Relaxed structures from a DFT study of SiFI3 adsorbed on Si-terminated NiSi2(111)

They can include metastable forms and reference structures, such as a clean host or a free molecule. Learned potentials proposed many of the starting structures, and made any amorphous part.

A slab (FI3Ni36Si73), relaxed in rev-vdW-DF2 with the first 54 atoms held:
113
Lattice="11.5344 0 0 -5.7672 9.9891 0 0 0 30" pbc="T T F"
Si 0 2.22 6
Si 3.845 2.22 6
Si 7.69 2.22 6
Si -1.922 5.55 6
Si 1.922 5.55 6
Si 5.767 5.55 6
Si -3.845 8.879 6
Si 0 8.879 6
Si 3.845 8.879 6
Ni 1.922 1.11 6.785
Ni 5.767 1.11 6.785
Ni 9.612 1.11 6.785
Ni 0 4.44 6.785
Ni 3.845 4.44 6.785
Ni 7.69 4.44 6.785
Ni -1.922 7.769 6.785
Ni 1.922 7.769 6.785
Ni 5.767 7.769 6.785
Si 0 0 7.57
Si 3.845 0 7.57
Si 7.69 0 7.57
Si -1.922 3.33 7.57
Si 1.922 3.33 7.57
Si 5.767 3.33 7.57
Si -3.845 6.659 7.57
Si 0 6.659 7.57
Si 3.845 6.659 7.57
Si 1.922 1.11 9.139
Si 5.767 1.11 9.139
Si 9.612 1.11 9.139
Si 0 4.44 9.139
Si 3.845 4.44 9.139
Si 7.69 4.44 9.139
Si -1.922 7.769 9.139
Si 1.922 7.769 9.139
Si 5.767 7.769 9.139
Ni 0 0 9.924
Ni 3.845 0 9.924
Ni 7.69 0 9.924
Ni -1.922 3.33 9.924
Ni 1.922 3.33 9.924
Ni 5.767 3.33 9.924
Ni -3.845 6.659 9.924
Ni 0 6.659 9.924
Ni 3.845 6.659 9.924
Si 0 2.22 10.709
Si 3.845 2.22 10.709
Si 7.69 2.22 10.709
Si -1.922 5.55 10.709
Si 1.922 5.55 10.709
Si 5.767 5.55 10.709
Si -3.845 8.879 10.709
Si 0 8.879 10.709
Si 3.845 8.879 10.709
Si -1.889 3.31 12.272
Si 1.956 3.31 12.274
Si 5.802 3.309 12.272
Si -3.811 6.64 12.268
Si 0.034 6.641 12.272
Si 3.878 6.641 12.272
Si -5.734 9.969 12.272
Si -1.888 9.969 12.272
Si 1.956 9.969 12.272
Ni 0.035 2.198 13.063
Ni 3.882 2.198 13.063
Ni 7.726 2.198 13.066
Ni -1.888 5.529 13.061
Ni 1.959 5.53 13.063
Ni 5.805 5.529 13.061
Ni -3.808 8.856 13.061
Ni 0.037 8.858 13.066
Ni 3.881 8.858 13.066
Si 1.961 1.086 13.846
Si 0.038 4.418 13.846
Si 3.885 4.418 13.846
Si 5.806 1.087 13.855
Si 9.651 1.087 13.855
Si 7.728 4.418 13.853
Si -1.884 7.747 13.853
Si 1.961 7.747 13.855
Si 5.807 7.747 13.853
Si 0.055 2.188 15.445
Si 3.9 2.188 15.445
Si 7.745 2.186 15.448
Si -1.871 5.52 15.44
Si 1.977 5.517 15.445
Si 5.825 5.52 15.439
Si -3.79 8.844 15.439
Si 0.057 8.848 15.448
Si 3.898 8.849 15.448
Ni 1.978 1.075 16.146
Ni 0.052 4.41 16.145
Ni 3.903 4.41 16.146
Ni 5.822 1.078 16.163
Ni 9.668 1.078 16.163
Ni 7.744 4.408 16.16
Ni -1.868 7.738 16.16
Ni 1.978 7.737 16.164
Ni 5.822 7.737 16.16
Si -1.866 3.303 16.884
Si 1.977 3.299 16.889
Si 5.82 3.302 16.884
Si -3.79 6.628 16.888
Si 0.051 6.624 16.884
Si 3.903 6.624 16.884
Si -5.708 9.957 16.883
Si -1.872 9.957 16.884
Si 1.977 9.958 16.897
I -0.036 2.137 20.142
I 3.992 2.138 20.146
I 1.977 5.626 20.145
Si 1.977 3.3 20.904
F 1.976 3.299 22.504

A slab (FI3Ni36Si73), relaxed in rev-vdW-DF2 with the first 54 atoms held:
113
Lattice="11.5344 0 0 -5.7672 9.9891 0 0 0 30" pbc="T T F"
Si 0 2.22 6
Si 3.845 2.22 6
Si 7.69 2.22 6
Si -1.922 5.55 6
Si 1.922 5.55 6
Si 5.767 5.55 6
Si -3.845 8.879 6
Si 0 8.879 6
Si 3.845 8.879 6
Ni 1.922 1.11 6.785
Ni 5.767 1.11 6.785
Ni 9.612 1.11 6.785
Ni 0 4.44 6.785
Ni 3.845 4.44 6.785
Ni 7.69 4.44 6.785
Ni -1.922 7.769 6.785
Ni 1.922 7.769 6.785
Ni 5.767 7.769 6.785
Si 0 0 7.57
Si 3.845 0 7.57
Si 7.69 0 7.57
Si -1.922 3.33 7.57
Si 1.922 3.33 7.57
Si 5.767 3.33 7.57
Si -3.845 6.659 7.57
Si 0 6.659 7.57
Si 3.845 6.659 7.57
Si 1.922 1.11 9.139
Si 5.767 1.11 9.139
Si 9.612 1.11 9.139
Si 0 4.44 9.139
Si 3.845 4.44 9.139
Si 7.69 4.44 9.139
Si -1.922 7.769 9.139
Si 1.922 7.769 9.139
Si 5.767 7.769 9.139
Ni 0 0 9.924
Ni 3.845 0 9.924
Ni 7.69 0 9.924
Ni -1.922 3.33 9.924
Ni 1.922 3.33 9.924
Ni 5.767 3.33 9.924
Ni -3.845 6.659 9.924
Ni 0 6.659 9.924
Ni 3.845 6.659 9.924
Si 0 2.22 10.709
Si 3.845 2.22 10.709
Si 7.69 2.22 10.709
Si -1.922 5.55 10.709
Si 1.922 5.55 10.709
Si 5.767 5.55 10.709
Si -3.845 8.879 10.709
Si 0 8.879 10.709
Si 3.845 8.879 10.709
Si -1.889 3.31 12.272
Si 1.956 3.31 12.272
Si 5.801 3.311 12.273
Si -3.811 6.64 12.271
Si 0.034 6.64 12.272
Si 3.878 6.64 12.271
Si -5.734 9.97 12.271
Si -1.889 9.97 12.273
Si 1.956 9.97 12.273
Ni 0.036 2.2 13.064
Ni 3.88 2.199 13.063
Ni 7.726 2.2 13.064
Ni -1.886 5.528 13.064
Ni 1.958 5.528 13.064
Ni 5.803 5.53 13.062
Ni -3.81 8.857 13.062
Ni 0.036 8.858 13.064
Ni 3.882 8.858 13.062
Si 1.961 1.087 13.851
Si 5.805 1.088 13.852
Si 9.651 1.087 13.851
Si 0.038 4.417 13.853
Si 3.884 4.418 13.851
Si 7.727 4.418 13.851
Si -1.885 7.747 13.851
Si 1.962 7.747 13.851
Si 5.806 7.747 13.854
Si 0.056 2.188 15.445
Si 3.899 2.188 15.447
Si 7.747 2.188 15.447
Si -1.867 5.517 15.445
Si 1.978 5.516 15.445
Si 5.823 5.52 15.442
Si -3.791 8.846 15.442
Si 0.056 8.845 15.447
Si 3.904 8.845 15.443
Ni 1.977 1.076 16.153
Ni 5.824 1.077 16.155
Ni 9.67 1.076 16.153
Ni 0.055 4.407 16.158
Ni 3.901 4.409 16.153
Ni 7.745 4.409 16.154
Ni -1.869 7.737 16.154
Ni 1.981 7.736 16.153
Ni 5.823 7.737 16.161
Si -1.866 3.298 16.889
Si 1.977 3.298 16.89
Si 5.822 3.3 16.888
Si -3.789 6.627 16.888
Si 0.056 6.627 16.889
Si 3.9 6.627 16.889
Si -5.711 9.958 16.889
Si -1.869 9.956 16.888
Si 1.98 9.956 16.888
I 3.809 2.231 20.121
I 7.842 2.238 20.131
I 0.063 8.731 20.13
Si 5.825 1.071 20.884
F 5.825 1.071 22.484

A slab (FI3Ni36Si73), relaxed in rev-vdW-DF2 with the first 54 atoms held:
113
Lattice="11.5344 0 0 -5.7672 9.9891 0 0 0 30" pbc="T T F"
Si 0 2.22 6
Si 3.845 2.22 6
Si 7.69 2.22 6
Si -1.922 5.55 6
Si 1.922 5.55 6
Si 5.767 5.55 6
Si -3.845 8.879 6
Si 0 8.879 6
Si 3.845 8.879 6
Ni 1.922 1.11 6.785
Ni 5.767 1.11 6.785
Ni 9.612 1.11 6.785
Ni 0 4.44 6.785
Ni 3.845 4.44 6.785
Ni 7.69 4.44 6.785
Ni -1.922 7.769 6.785
Ni 1.922 7.769 6.785
Ni 5.767 7.769 6.785
Si 0 0 7.57
Si 3.845 0 7.57
Si 7.69 0 7.57
Si -1.922 3.33 7.57
Si 1.922 3.33 7.57
Si 5.767 3.33 7.57
Si -3.845 6.659 7.57
Si 0 6.659 7.57
Si 3.845 6.659 7.57
Si 1.922 1.11 9.139
Si 5.767 1.11 9.139
Si 9.612 1.11 9.139
Si 0 4.44 9.139
Si 3.845 4.44 9.139
Si 7.69 4.44 9.139
Si -1.922 7.769 9.139
Si 1.922 7.769 9.139
Si 5.767 7.769 9.139
Ni 0 0 9.924
Ni 3.845 0 9.924
Ni 7.69 0 9.924
Ni -1.922 3.33 9.924
Ni 1.922 3.33 9.924
Ni 5.767 3.33 9.924
Ni -3.845 6.659 9.924
Ni 0 6.659 9.924
Ni 3.845 6.659 9.924
Si 0 2.22 10.709
Si 3.845 2.22 10.709
Si 7.69 2.22 10.709
Si -1.922 5.55 10.709
Si 1.922 5.55 10.709
Si 5.767 5.55 10.709
Si -3.845 8.879 10.709
Si 0 8.879 10.709
Si 3.845 8.879 10.709
Si -1.888 3.31 12.273
Si 1.957 3.31 12.271
Si 5.801 3.31 12.273
Si -3.811 6.64 12.273
Si 0.034 6.64 12.272
Si 3.879 6.64 12.272
Si -5.733 9.969 12.271
Si -1.888 9.969 12.271
Si 1.956 9.969 12.272
Ni 0.038 2.198 13.061
Ni 3.88 2.198 13.062
Ni 7.726 2.198 13.063
Ni -1.885 5.529 13.063
Ni 1.959 5.529 13.064
Ni 5.803 5.529 13.063
Ni -3.808 8.86 13.062
Ni 0.038 8.857 13.064
Ni 3.881 8.857 13.064
Si 1.962 1.087 13.854
Si 5.805 1.088 13.851
Si 9.652 1.088 13.851
Si 0.039 4.416 13.851
Si 3.884 4.416 13.851
Si 7.729 4.417 13.851
Si -1.884 7.747 13.851
Si 1.962 7.747 13.853
Si 5.807 7.747 13.851
Si 0.058 2.186 15.442
Si 3.898 2.187 15.443
Si 7.745 2.186 15.447
Si -1.865 5.518 15.447
Si 1.978 5.518 15.445
Si 5.821 5.518 15.447
Si -3.79 8.85 15.443
Si 0.055 8.847 15.445
Si 3.9 8.847 15.445
Ni 1.978 1.077 16.161
Ni 5.82 1.077 16.154
Ni 9.67 1.077 16.153
Ni 0.057 4.405 16.153
Ni 3.899 4.406 16.153
Ni 7.745 4.407 16.154
Ni -1.868 7.739 16.154
Ni 1.977 7.737 16.158
Ni 5.823 7.739 16.153
Si -1.865 3.297 16.887
Si 1.977 3.299 16.89
Si 5.82 3.297 16.888
Si -3.79 6.63 16.888
Si 0.056 6.627 16.889
Si 3.899 6.628 16.89
Si -5.713 9.957 16.89
Si -1.867 9.957 16.889
Si 1.978 9.957 16.889
I 7.751 2.082 20.113
I -1.78 5.578 20.114
I 5.724 5.565 20.114
Si 7.744 4.408 20.874
F 7.743 4.408 22.474

A slab (FI3Ni36Si73), relaxed in rev-vdW-DF2 with the first 54 atoms held:
113
Lattice="11.5344 0 0 -5.7672 9.9891 0 0 0 30" pbc="T T F"
Si 0 2.22 6
Si 3.845 2.22 6
Si 7.69 2.22 6
Si -1.922 5.55 6
Si 1.922 5.55 6
Si 5.767 5.55 6
Si -3.845 8.879 6
Si 0 8.879 6
Si 3.845 8.879 6
Ni 1.922 1.11 6.785
Ni 5.767 1.11 6.785
Ni 9.612 1.11 6.785
Ni 0 4.44 6.785
Ni 3.845 4.44 6.785
Ni 7.69 4.44 6.785
Ni -1.922 7.769 6.785
Ni 1.922 7.769 6.785
Ni 5.767 7.769 6.785
Si 0 0 7.57
Si 3.845 0 7.57
Si 7.69 0 7.57
Si -1.922 3.33 7.57
Si 1.922 3.33 7.57
Si 5.767 3.33 7.57
Si -3.845 6.659 7.57
Si 0 6.659 7.57
Si 3.845 6.659 7.57
Si 1.922 1.11 9.139
Si 5.767 1.11 9.139
Si 9.612 1.11 9.139
Si 0 4.44 9.139
Si 3.845 4.44 9.139
Si 7.69 4.44 9.139
Si -1.922 7.769 9.139
Si 1.922 7.769 9.139
Si 5.767 7.769 9.139
Ni 0 0 9.924
Ni 3.845 0 9.924
Ni 7.69 0 9.924
Ni -1.922 3.33 9.924
Ni 1.922 3.33 9.924
Ni 5.767 3.33 9.924
Ni -3.845 6.659 9.924
Ni 0 6.659 9.924
Ni 3.845 6.659 9.924
Si 0 2.22 10.709
Si 3.845 2.22 10.709
Si 7.69 2.22 10.709
Si -1.922 5.55 10.709
Si 1.922 5.55 10.709
Si 5.767 5.55 10.709
Si -3.845 8.879 10.709
Si 0 8.879 10.709
Si 3.845 8.879 10.709
Si -1.89 3.311 12.273
Si 1.955 3.311 12.273
Si 5.8 3.311 12.271
Si -3.812 6.641 12.272
Si 0.032 6.641 12.273
Si 3.877 6.641 12.272
Si -5.735 9.971 12.272
Si -1.89 9.97 12.271
Si 1.955 9.97 12.271
Ni 0.035 2.199 13.064
Ni 3.881 2.199 13.061
Ni 7.723 2.199 13.062
Ni -1.889 5.53 13.063
Ni 1.958 5.53 13.064
Ni 5.802 5.53 13.064
Ni -3.811 8.859 13.064
Ni 0.035 8.861 13.062
Ni 3.88 8.859 13.065
Si 1.96 1.089 13.851
Si 5.804 1.089 13.855
Si 9.648 1.089 13.852
Si 0.037 4.418 13.851
Si 3.882 4.417 13.851
Si 7.726 4.417 13.852
Si -1.885 7.749 13.852
Si 1.959 7.749 13.851
Si 5.804 7.748 13.853
Si 0.053 2.188 15.447
Si 3.901 2.188 15.442
Si 7.74 2.189 15.443
Si -1.871 5.52 15.447
Si 1.977 5.52 15.447
Si 5.82 5.52 15.445
Si -3.793 8.849 15.445
Si 3.897 8.849 15.445
Si 0.052 8.852 15.443
Ni 1.978 1.079 16.154
Ni 5.82 1.08 16.162
Ni 9.662 1.08 16.154
Ni 0.053 4.409 16.154
Ni 3.899 4.407 16.154
Ni 7.74 4.408 16.154
Ni -1.869 7.742 16.154
Ni 1.974 7.741 16.154
Ni 5.819 7.739 16.157
Si -1.872 3.299 16.888
Si 1.977 3.299 16.887
Si 5.819 3.3 16.889
Si -3.794 6.63 16.889
Si 0.052 6.632 16.888
Si 3.898 6.63 16.889
Si -5.715 9.959 16.889
Si -1.871 9.959 16.889
Si 1.975 9.959 16.888
I 0.057 2.082 20.116
I -1.964 5.571 20.112
I 2.068 5.576 20.116
Si 0.053 4.41 20.873
F 0.051 4.412 22.473

A slab (FI3Ni36Si73), relaxed in rev-vdW-DF2 with the first 54 atoms held:
113
Lattice="11.5344 0 0 -5.7672 9.9891 0 0 0 30" pbc="T T F"
Si 0 2.22 6
Si 3.845 2.22 6
Si 7.69 2.22 6
Si -1.922 5.55 6
Si 1.922 5.55 6
Si 5.767 5.55 6
Si -3.845 8.879 6
Si 0 8.879 6
Si 3.845 8.879 6
Ni 1.922 1.11 6.785
Ni 5.767 1.11 6.785
Ni 9.612 1.11 6.785
Ni 0 4.44 6.785
Ni 3.845 4.44 6.785
Ni 7.69 4.44 6.785
Ni -1.922 7.769 6.785
Ni 1.922 7.769 6.785
Ni 5.767 7.769 6.785
Si 0 0 7.57
Si 3.845 0 7.57
Si 7.69 0 7.57
Si -1.922 3.33 7.57
Si 1.922 3.33 7.57
Si 5.767 3.33 7.57
Si -3.845 6.659 7.57
Si 0 6.659 7.57
Si 3.845 6.659 7.57
Si 1.922 1.11 9.139
Si 5.767 1.11 9.139
Si 9.612 1.11 9.139
Si 0 4.44 9.139
Si 3.845 4.44 9.139
Si 7.69 4.44 9.139
Si -1.922 7.769 9.139
Si 1.922 7.769 9.139
Si 5.767 7.769 9.139
Ni 0 0 9.924
Ni 3.845 0 9.924
Ni 7.69 0 9.924
Ni -1.922 3.33 9.924
Ni 1.922 3.33 9.924
Ni 5.767 3.33 9.924
Ni -3.845 6.659 9.924
Ni 0 6.659 9.924
Ni 3.845 6.659 9.924
Si 0 2.22 10.709
Si 3.845 2.22 10.709
Si 7.69 2.22 10.709
Si -1.922 5.55 10.709
Si 1.922 5.55 10.709
Si 5.767 5.55 10.709
Si -3.845 8.879 10.709
Si 0 8.879 10.709
Si 3.845 8.879 10.709
Si -1.889 3.31 12.272
Si 1.956 3.31 12.27
Si 5.801 3.31 12.272
Si -3.811 6.64 12.273
Si 0.033 6.64 12.27
Si 3.878 6.64 12.273
Si -5.734 9.97 12.273
Si -1.888 9.97 12.271
Si 1.956 9.969 12.272
Ni 0.037 2.2 13.063
Ni 3.882 2.199 13.065
Ni 7.724 2.197 13.064
Ni -1.884 5.528 13.063
Ni 1.958 5.528 13.061
Ni 5.803 5.528 13.063
Ni -3.807 8.859 13.061
Ni 0.036 8.858 13.065
Ni 3.88 8.858 13.063
Si 9.651 1.088 13.85
Si 7.729 4.417 13.849
Si 5.807 7.748 13.848
Si 1.961 1.087 13.854
Si 5.805 1.087 13.854
Si 0.039 4.418 13.854
Si 3.882 4.418 13.851
Si -1.884 7.747 13.854
Si 1.961 7.746 13.851
Si 0.055 2.191 15.444
Si 3.899 2.188 15.446
Si 7.742 2.187 15.446
Si -1.865 5.517 15.444
Si 1.975 5.517 15.44
Si 5.821 5.515 15.446
Si -3.789 8.848 15.441
Si 0.054 8.848 15.446
Si 3.896 8.848 15.447
Ni 1.977 1.078 16.16
Ni 5.819 1.077 16.161
Ni 9.667 1.08 16.152
Ni 0.055 4.408 16.161
Ni 3.897 4.407 16.153
Ni 7.747 4.407 16.151
Ni -1.868 7.737 16.16
Ni 1.975 7.736 16.153
Ni 5.822 7.738 16.15
Si -1.869 3.298 16.888
Si 1.977 3.299 16.887
Si 5.821 3.299 16.892
Si -3.791 6.628 16.881
Si 0.055 6.628 16.888
Si 3.896 6.627 16.887
Si -5.713 9.957 16.881
Si -1.871 9.956 16.887
Si 1.976 9.958 16.892
F -4.423 8.473 20.017
I 5.849 5.427 20.102
I 3.846 8.934 20.105
Si 5.892 7.776 20.792
I 6.319 8.018 23.181
